Relaxed crystal structures

CsEuBr3 (Pnma), relaxed in r2SCAN:
{"group": "Pnma", "cell": {"a": 8.408, "b": 11.776, "c": 8.167}, "sites": [["Cs", "4c", 0.0545, 0.25, 0.4851], ["Eu", "4a", 0, 0, 0], ["Br", "4c", 0.4887, 0.25, 0.568], ["Br", "8d", 0.2055, 0.5355, 0.7032]]}

CsBaBr3 (Pnma), relaxed in r2SCAN:
{"group": "Pnma", "cell": {"a": 8.913, "b": 12.143, "c": 8.449}, "sites": [["Cs", "4c", 0.0704, 0.25, 0.4747], ["Ba", "4a", 0, 0, 0], ["Br", "4c", 0.4611, 0.25, 0.6107], ["Br", "8d", 0.2017, 0.5577, 0.6968]]}

CsBaBr3 (Pnma), relaxed in r2SCAN:
{"group": "Pnma", "cell": {"a": 8.661, "b": 5.008, "c": 19.276}, "sites": [["Ba", "4c", 0.7628, 0.25, 0.5433], ["Cs", "4c", 0.14, 0.25, 0.1994], ["Br", "4c", 0.012, 0.25, 0.4104], ["Br", "4c", 0.869, 0.25, 0.9502], ["Br", "4c", 0.166, 0.25, 0.7976]]}

CsBaBr3 (Pnma), relaxed in r2SCAN:
{"group": "Pbnm", "cell": {"a": 12.656, "b": 12.772, "c": 5.023}, "sites": [["Ba", "4c", 0.3105, 0.9931, 0.25], ["Cs", "4c", 0.5047, 0.3038, 0.25], ["Br", "4c", 0.8498, 0.0439, 0.25], ["Br", "4c", 0.5573, 0.9016, 0.25], ["Br", "4c", 0.2135, 0.2337, 0.25]]}

RbBaBr3 (Pnma), relaxed in r2SCAN:
{"group": "Pbnm", "cell": {"a": 12.347, "b": 12.677, "c": 4.882}, "sites": [["Ba", "4c", 0.3074, 0.993, 0.25], ["Rb", "4c", 0.5049, 0.3047, 0.25], ["Br", "4c", 0.8624, 0.0442, 0.25], ["Br", "4c", 0.557, 0.8948, 0.25], ["Br", "4c", 0.2099, 0.2337, 0.25]]}

CsBaBr3 (Cmcm), relaxed in r2SCAN:
{"group": "Cmcm", "cell": {"a": 4.587, "b": 17.446, "c": 10.577}, "sites": [["Cs", "4a", 0, 0, 0], ["Ba", "4c", 0, 0.2478, 0.25], ["Br", "4c", 0, 0.8753, 0.25], ["Br", "8f", 0, 0.6612, 0.0667]]}
